Relaxed structures from a DFT study of interstitial H near the interface of SiO2 on the polar faces of 4H-SiC

They can include metastable forms and reference structures, such as a clean host or a free molecule. Learned potentials proposed many of the starting structures, and made any amorphous part.

A periodic cell (C182H17O126Si240, net moment 1 μB), relaxed in HSE06:
565
Lattice="10.6704 11.089 0 -11.524 11.089 0 -0.8096 0.6209 25.9901" pbc="T T T"
Si 0.595 3.71 0.322
C 4.064 4.65 0.522
C 3.623 15.726 0.514
C 1.9 2.388 0.581
C -1.14 3.054 0.649
C -7.937 7.634 0.633
C -4.948 6.863 0.715
C 6.144 6.87 0.717
C 3.154 7.624 0.67
C -2.829 9.035 0.713
C 8.26 9.04 0.712
C 10.41 11.221 0.749
C -3.57 12.139 0.748
C -6.599 12.73 0.657
C 4.503 12.719 0.656
C 0.533 16.396 0.733
C -1.886 6.043 0.779
C 0.175 8.29 0.834
C -5.802 9.824 0.787
C 5.293 9.817 0.796
C -8.798 10.586 0.752
C 2.309 10.555 0.776
C -0.682 11.207 0.783
C 7.502 12.124 0.774
C 1.454 13.472 0.772
C -1.516 14.146 0.805
C -4.494 14.985 0.795
C 6.592 14.981 0.805
C -2.348 17.166 0.813
C -0.253 19.391 0.807
C 1.055 5.354 0.995
Si -7.916 14.009 1.219
Si 3.195 13.987 1.241
Si 2.316 16.948 1.179
Si 2.79 5.867 1.262
Si -3.233 7.311 1.329
Si -6.228 8.091 1.338
Si -4.071 10.33 1.282
Si 7.017 10.326 1.3
Si -5.786 16.225 1.311
Si 5.298 16.221 1.309
Si 1.459 19.926 1.343
Si -2.354 4.317 1.377
Si 4.866 8.092 1.351
Si 1.884 8.82 1.375
Si -1.123 9.504 1.394
Si 4.024 11.044 1.375
Si -7.076 11.053 1.364
Si -10.089 11.799 1.351
Si 1.026 11.753 1.393
Si -4.936 13.271 1.364
Si 6.153 13.268 1.386
Si 0.175 14.673 1.397
Si -2.79 15.417 1.402
Si -0.66 17.685 1.442
Si -3.679 18.419 1.358
Si -1.552 20.606 1.373
Si -1.459 1.399 1.464
Si -0.222 6.581 1.468
Si -1.899 12.46 1.514
H 0.585 3.581 2.354
C 2.318 16.94 3.129
C 2.785 5.861 3.199
C -3.218 7.318 3.222
C -6.225 8.08 3.22
C 4.879 8.083 3.235
C -4.069 10.318 3.197
C 7.027 10.32 3.208
C -7.072 11.046 3.242
C -10.066 11.787 3.241
C -4.936 13.247 3.246
C -7.919 14 3.154
C 3.189 13.993 3.169
C -5.794 16.21 3.211
C 5.294 16.207 3.206
C -3.652 18.418 3.241
C 1.474 19.908 3.23
C -2.355 4.359 3.257
C -0.233 6.591 3.326
C 1.9 8.812 3.257
C -1.105 9.532 3.274
C 4.029 11.042 3.253
C 1.037 11.763 3.271
C -1.928 12.485 3.345
C 9.176 12.501 3.312
C 6.157 13.25 3.262
C 0.189 14.705 3.272
C -2.79 15.455 3.272
C -0.653 17.671 3.294
C -1.529 20.626 3.254
C 0.623 3.626 3.432
Si -3.66 5.598 3.849
Si -4.507 8.573 3.83
Si 6.591 8.582 3.848
Si -6.222 14.484 3.844
Si 1.91 15.222 3.826
Si 4.016 17.438 3.828
Si 2.36 4.145 3.868
Si -0.669 4.871 3.933
Si 4.467 6.357 3.863
Si 1.496 7.08 3.88
Si -1.524 7.817 3.903
Si -7.496 9.317 3.865
Si 3.603 9.315 3.881
Si 0.612 10.034 3.894
Si -2.378 10.759 3.907
Si 8.723 10.77 3.89
Si -5.361 11.524 3.864
Si 5.737 11.526 3.875
Si -8.349 12.282 3.852
Si 2.753 12.274 3.865
Si -0.221 12.991 3.929
Si -3.231 13.731 3.897
Si 7.869 13.732 3.893
Si 4.874 14.485 3.856
Si -1.081 15.942 3.897
Si -4.085 16.692 3.863
Si 1.066 18.173 3.851
Si -1.946 18.907 3.888
Si 0.188 21.134 3.867
Si 0.2 1.893 3.955
C -3.658 5.601 5.744
C -4.51 8.569 5.731
C 6.59 8.574 5.744
C -6.217 14.477 5.746
C 1.914 15.222 5.736
C 4.022 17.44 5.729
C 1.064 18.171 5.745
C 0.194 1.896 5.819
C 2.35 4.134 5.767
C -0.664 4.863 5.802
C 4.462 6.355 5.756
C 1.491 7.08 5.77
C -1.52 7.818 5.783
C -7.493 9.312 5.758
C 3.605 9.311 5.772
C 0.617 10.037 5.785
C -2.379 10.762 5.785
C 8.722 10.768 5.774
C -5.359 11.512 5.754
C 5.738 11.513 5.763
C -8.346 12.272 5.757
C 2.753 12.269 5.766
C -0.229 12.993 5.801
C -3.231 13.729 5.775
C 7.869 13.729 5.774
C 4.88 14.477 5.752
C -1.083 15.947 5.773
C -4.082 16.693 5.752
C -1.941 18.907 5.769
C 0.194 21.131 5.765
Si 0.638 3.636 6.395
Si -2.376 4.368 6.384
Si 2.767 5.854 6.402
Si -0.221 6.59 6.388
Si -3.238 7.333 6.365
Si -6.215 8.074 6.368
Si 4.887 8.078 6.385
Si -9.192 8.807 6.384
Si 1.905 8.806 6.401
Si -1.092 9.54 6.407
Si -4.087 10.282 6.395
Si 7.014 10.287 6.398
Si -7.065 11.034 6.388
Si 4.033 11.034 6.398
Si -10.044 11.762 6.41
Si 1.052 11.765 6.409
Si -1.949 12.491 6.389
Si 9.146 12.49 6.396
Si -4.942 13.232 6.378
Si 6.156 13.234 6.381
Si -7.91 13.986 6.399
Si 3.182 13.989 6.392
Si 0.212 14.725 6.383
Si -2.797 15.457 6.376
Si -5.792 16.206 6.37
Si 5.299 16.208 6.361
Si 2.333 16.94 6.382
Si -0.644 17.677 6.369
Si -3.66 18.425 6.365
Si -1.515 20.632 6.393
C -5.373 5.119 8.243
C -3.239 7.338 8.239
C -5.796 16.205 8.249
C -0.639 17.678 8.244
C -3.662 18.429 8.238
C 0.644 3.634 8.268
C -2.371 4.363 8.258
C 2.76 5.85 8.293
C -0.214 6.591 8.258
C -6.213 8.07 8.262
C 4.887 8.073 8.275
C -9.192 8.805 8.275
C 1.906 8.805 8.288
C -1.088 9.542 8.288
C -4.086 10.285 8.286
C 7.014 10.288 8.288
C -7.064 11.027 8.285
C 4.033 11.029 8.292
C -10.044 11.764 8.297
C 1.051 11.766 8.297
C -1.948 12.486 8.259
C 9.146 12.486 8.264
C -4.944 13.22 8.259
C 6.152 13.222 8.262
C -7.909 13.978 8.293
C 3.184 13.981 8.288
C 0.217 14.724 8.259
C -2.793 15.452 8.252
C 2.33 16.937 8.278
C -1.513 20.633 8.278
Si -1.937 6.121 8.829
Si -1.484 14.2 8.85
Si -4.531 14.95 8.837
Si 6.561 14.953 8.839
Si -2.361 17.21 8.824
Si -1.059 3.111 8.854
Si 1.052 5.353 8.918
Si -4.936 6.837 8.889
Si -7.91 7.572 8.913
Si 3.189 7.574 8.924
Si 0.197 8.309 8.908
Si -2.803 9.051 8.903
Si -5.791 9.789 8.92
Si 5.309 9.792 8.926
Si -8.765 10.528 8.916
Si 2.331 10.53 8.92
Si -11.762 11.273 8.909
Si -0.665 11.273 8.911
Si -3.651 12.012 8.915
Si 7.445 12.014 8.92
Si -6.641 12.744 8.943
Si 4.454 12.748 8.943
Si -9.614 13.495 8.929
Si 1.482 13.497 8.927
Si -7.489 15.702 8.923
Si 3.605 15.704 8.917
Si 0.625 16.441 8.91
Si -5.359 17.926 8.891
Si -0.23 19.397 8.898
Si -3.227 20.142 8.902
C -1.045 3.096 10.712
C -1.936 6.124 10.674
C -1.47 14.185 10.708
C -4.54 14.938 10.685
C 6.554 14.94 10.687
C -2.361 17.213 10.67
C 1.052 5.346 10.823
C -4.933 6.833 10.783
C -7.905 7.571 10.817
C 3.194 7.573 10.825
C 0.194 8.299 10.794
C -2.802 9.048 10.795
C -5.789 9.787 10.823
C 5.31 9.79 10.827
C -8.769 10.527 10.802
C 2.327 10.529 10.806
C -11.765 11.278 10.798
C -0.669 11.278 10.8
C -3.645 12.014 10.824
C 7.45 12.016 10.828
C -9.615 13.502 10.832
C 1.481 13.503 10.831
C -7.484 15.701 10.825
C 3.61 15.702 10.823
C 0.625 16.435 10.817
C -5.357 17.923 10.784
C -0.233 19.388 10.787
C -3.228 20.139 10.794
C -6.643 12.741 10.868
C 4.452 12.744 10.869
Si -2.367 4.357 11.092
Si -2.791 15.446 11.09
Si -5.328 5.096 11.388
Si -0.259 6.564 11.398
Si -3.217 7.302 11.386
Si -9.201 8.802 11.416
Si 1.897 8.804 11.42
Si -1.085 9.546 11.395
Si -4.077 10.282 11.436
Si 7.02 10.284 11.44
Si -10.052 11.768 11.407
Si 1.044 11.768 11.409
Si -4.917 13.255 11.45
Si -5.751 16.185 11.386
Si -0.684 17.654 11.393
Si -3.641 18.392 11.384
Si -1.51 20.635 11.392
Si -1.511 1.429 11.455
Si 0.603 3.625 11.457
Si 2.766 5.848 11.454
Si -6.197 8.063 11.461
Si 4.902 8.065 11.464
Si -7.075 11 11.479
Si 4.02 11.003 11.48
Si -1.937 12.518 11.454
Si 6.177 13.257 11.453
Si -7.921 13.992 11.5
Si 3.173 13.994 11.501
Si 0.176 14.714 11.457
Si 2.337 16.936 11.451
C -2.359 4.338 12.814
C -2.784 15.428 12.812
C -5.28 5.082 13.267
C -0.286 6.532 13.295
C -3.197 7.269 13.279
C -9.219 8.797 13.289
C 1.878 8.797 13.292
C -1.082 9.558 13.262
C -4.076 10.279 13.322
C 7.021 10.281 13.326
C -10.047 11.768 13.262
C 1.048 11.767 13.265
C -5.704 16.171 13.263
C -0.711 17.621 13.291
C -3.622 18.359 13.277
C -1.507 20.648 13.26
C -1.515 1.453 13.43
C 0.564 3.627 13.407
C 2.786 5.861 13.355
C -6.179 8.055 13.402
C 4.921 8.058 13.402
C -7.077 10.98 13.401
C 4.017 10.982 13.399
C -1.942 12.542 13.43
C -4.902 13.267 13.379
C 6.193 13.267 13.383
C 0.136 14.715 13.409
C 2.357 16.949 13.355
C -7.939 14.011 13.458
C 3.154 14.011 13.463
Si -0.904 4.793 13.842
Si -3.46 5.437 13.789
Si -1.502 7.814 13.842
Si -1.33 15.883 13.841
Si -3.885 16.527 13.786
Si -1.927 18.903 13.838
Si -2.742 2.882 13.873
Si -6.543 6.299 13.919
Si 4.558 6.3 13.915
Si 1.421 7.072 13.891
Si -10.479 10.047 13.878
Si 0.616 10.046 13.881
Si -2.369 10.774 13.928
Si 8.729 10.775 13.927
Si -3.168 13.972 13.871
Si 0.993 18.161 13.89
Si 0.225 1.874 13.99
Si 2.249 4.197 14.031
Si -4.434 8.526 13.955
Si 6.666 8.527 13.956
Si -7.542 9.215 14.031
Si 3.556 9.218 14.029
Si -5.353 11.517 13.958
Si 5.74 11.517 13.961
Si -8.362 12.237 13.959
Si 2.732 12.236 13.964
Si -0.203 12.962 13.994
Si -6.173 14.505 13.955
Si 4.92 14.505 13.959
Si 1.818 15.287 14.039
C -2.378 4.408 15.13
C -2.804 15.498 15.128
H 1.258 7.143 15.338
H 0.832 18.232 15.337
O -6.305 6.162 15.548
O 4.804 6.165 15.542
O -1.559 7.941 15.471
O -10.428 10.213 15.522
O 0.666 10.208 15.525
O -1.98 19.03 15.467
O 0.428 1.657 15.649
O 2.001 4.482 15.645
O -4.106 8.558 15.585
O 6.997 8.557 15.585
O -7.771 8.934 15.648
O 3.329 8.946 15.647
O -2.365 10.508 15.557
O 8.737 10.507 15.557
O -5.449 11.517 15.574
O 5.618 11.517 15.575
O -8.572 12.116 15.588
O 2.52 12.111 15.594
O -6.005 14.72 15.584
O 5.081 14.718 15.589
O 0 12.741 15.654
O 1.563 15.573 15.655
Si -2.612 8.997 16.121
Si -3.032 20.086 16.12
H -2.395 4.448 16.214
Si -9.996 11.631 16.213
Si 1.097 11.623 16.221
H -2.822 15.538 16.213
Si -6.329 16.007 16.509
Si 4.754 16.003 16.516
H -0.703 1.749 17.078
Si 2.41 5.14 17.073
O 2.448 6.752 17.067
Si -8.026 8.241 17.107
Si 3.082 8.245 17.102
Si -5.292 11.817 17.136
Si 5.784 11.82 17.137
H -1.117 12.846 17.085
Si 1.968 16.221 17.091
O 2.007 17.836 17.085
O -4.058 12.836 17.321
O 7.008 12.855 17.297
O -7.636 15.668 17.393
O 3.449 15.662 17.402
O -5.245 16.369 17.643
O -4.831 5.271 17.652
O -2.351 8.932 17.689
O -6.623 12.535 17.725
O -2.766 20.016 17.686
O -6.574 8.179 17.798
O 4.54 8.178 17.782
O 6.079 10.391 17.85
O -9.88 11.488 17.813
O 1.208 11.47 17.822
O 4.453 12.52 17.752
O -1.099 1.514 17.927
O -5.028 10.386 17.857
O -1.492 12.623 17.946
O -9.023 9.093 18.055
O 2.085 9.085 18.061
O 1.513 4.594 18.298
O 1.078 15.671 18.324
Si -2.907 13.219 18.385
Si 8.165 13.222 18.36
O -2.393 3.754 18.483
O -2.814 14.841 18.513
Si -5.524 9.056 18.64
Si 5.585 9.057 18.627
O -2.156 6.459 18.692
O -2.576 17.539 18.689
Si -2.713 7.966 18.927
Si -9.623 10.316 18.929
Si 1.474 10.298 18.94
Si -3.128 19.048 18.922
O -4.323 8.054 19.04
O -4.738 19.148 19.037
Si -6.954 13.297 19.117
Si 4.123 13.288 19.143
Si -5.218 5.018 19.246
O -8.512 13.691 19.23
Si -5.641 16.119 19.236
O 2.564 13.687 19.268
O -6.023 14.562 19.389
O 5.058 14.553 19.401
Si -2.401 5.047 19.46
Si -2.829 16.14 19.479
Si 1.904 3.701 19.604
Si 1.459 14.79 19.644
H -6.263 5.913 19.732
O 0.081 9.975 19.683
O 7.724 12.516 19.749
H -6.695 17.009 19.712
O -0.356 21.1 19.656
O -3.333 12.51 19.776
O 4.865 9.548 19.97
O -6.232 9.552 19.99
O 0.549 2.964 20.093
O -3.869 5.202 20.123
O -8.585 10.659 20.145
O -4.302 16.31 20.126
O 2.511 10.644 20.155
O 0.107 14.083 20.18
O -2.051 8.562 20.259
O -6.556 12.247 20.268
O 4.523 12.242 20.298
O -2.45 19.631 20.251
O -1.293 4.806 20.603
O -1.742 15.917 20.644
Si 4.058 10.746 20.663
Si -7.039 10.766 20.658
O 2.452 4.647 20.831
Si -1.003 9.641 20.834
Si -1.432 20.747 20.807
O 2.01 15.733 20.871
Si -0.485 3.535 21.206
Si 8.236 12.218 21.245
O -1.84 10.938 21.322
O 9.215 10.927 21.288
Si -2.835 12.218 21.278
Si -0.937 14.664 21.286
O -1.527 2.407 21.667
O -1.968 13.517 21.728
O 1.03 6.64 21.785
O 0.621 17.765 21.757
Si 1.664 5.191 22.148
O -0.267 8.942 22.1
O -0.659 20.089 22.071
O 4.525 10.638 22.211
O -6.591 10.692 22.214
O -4.163 11.998 22.201
O 6.916 12.015 22.184
Si 1.227 16.317 22.171
O 0.461 4.115 22.392
O -0.011 15.284 22.482
Si 0.134 7.543 22.783
Si -0.23 18.705 22.761
Si 5.615 11.518 23.043
O -1.22 6.694 23.141
Si -5.468 11.517 23.056
O -1.556 17.872 23.218
O 2.534 5.439 23.495
O 2.103 16.571 23.507
O -6.264 12.66 23.846
O 4.762 12.655 23.776
O -2.736 4.392 23.99
O 0.725 18.972 24.046
O 1.058 7.798 24.111
O -2.709 15.558 24.133
O -1.552 1.999 24.279
Si -1.702 5.66 24.282
O -6.042 5.999 24.324
O 3.865 8.135 24.304
O -7.158 8.213 24.291
O -4.395 8.214 24.336
O 6.63 8.262 24.302
O 2.281 10.039 24.338
O -8.784 10.101 24.325
O -4.947 10.613 24.278
O 6.165 10.673 24.294
O -11.123 11.366 24.322
O -8.853 12.647 24.344
O -1.781 13.131 24.341
O -7.381 14.787 24.262
O 3.678 14.78 24.251
O -6.45 17.083 24.323
O -2.397 10.387 24.36
O -0.019 11.269 24.355
O 2.215 12.623 24.385
O -2.812 21.437 24.358
Si -1.946 16.971 24.493
Si -7.844 16.261 24.614
Si 3.241 16.256 24.619
O -0.356 4.876 24.768
Si -5.788 7.515 24.842
Si 5.281 7.517 24.842
Si 2.363 8.497 24.799
Si -8.669 8.558 24.773
Si 7.295 9.677 24.848
Si -7.417 13.285 24.761
Si 3.656 13.276 24.754
Si -3.784 9.67 24.851
Si -9.619 11.337 24.895
Si 1.481 11.294 24.922
Si -1.48 11.641 24.912
Si 9.583 11.65 24.876
Si -2.562 3.079 24.967
Si -2.738 14.219 25.075
O -0.54 16.757 25.314
O -2.411 6.664 25.353
O -4.083 13.234 25.364
O 6.82 13.193 25.364
O -2.98 17.868 25.37
H -10.222 13.837 25.523
H -0.653 8.851 25.731
H 4.456 10.444 25.693
H -6.637 10.452 25.685
H 0.562 14.099 25.668
H -5.277 15.598 25.691
H 5.798 15.586 25.701
H -1.084 19.962 25.703
